Relaxed surfaces of Sr4GeGa3 (Amm2)

Miller indices refer to the conventional cell with roughly a = 8.7 Å, b = 4.7 Å, c = 11.8 Å. A slab's termination, or an adsorbate's site, needn't be the most stable one. Unless it was free, the lattice is the bulk crystal's, which may come from another functional.

A (001) slab (12 Ga, 4 Ge and 16 Sr atoms), relaxed in r2SCAN with the first 16 atoms held:
32
Lattice="9.3096 0 0 4.6548 8.7091 0 0 0 24.8295" pbc="T T F"
Ge 2.33 0 10.17
Ge 6.985 0 10.17
Ga 2.329 4.355 10.199
Ga 6.984 4.355 10.199
Sr 4.659 2.115 11.106
Sr 9.313 2.115 11.106
Sr 4.659 6.594 11.106
Sr 9.313 6.594 11.106
Sr 2.337 4.355 13.724
Sr 6.991 4.355 13.724
Sr 2.339 0 13.77
Sr 6.994 0 13.77
Ga 4.667 2.174 14.696
Ga 9.322 2.174 14.696
Ga 4.667 6.535 14.696
Ga 9.322 6.535 14.696
Sr 4.656 4.355 7.687
Sr 9.311 4.355 7.687
Sr 0.002 0 7.75
Sr 4.657 0 7.75
Ga 2.329 2.194 8.691
Ga 6.983 2.194 8.691
Ga 6.983 6.515 8.691
Ga 11.638 6.515 8.691
Ge 0.012 0 16.178
Ge 4.667 0 16.178
Ga 4.668 4.355 16.199
Ga 9.323 4.355 16.199
Sr 2.34 2.123 17.142
Sr 6.994 2.123 17.142
Sr 6.994 6.586 17.142
Sr 11.649 6.586 17.142
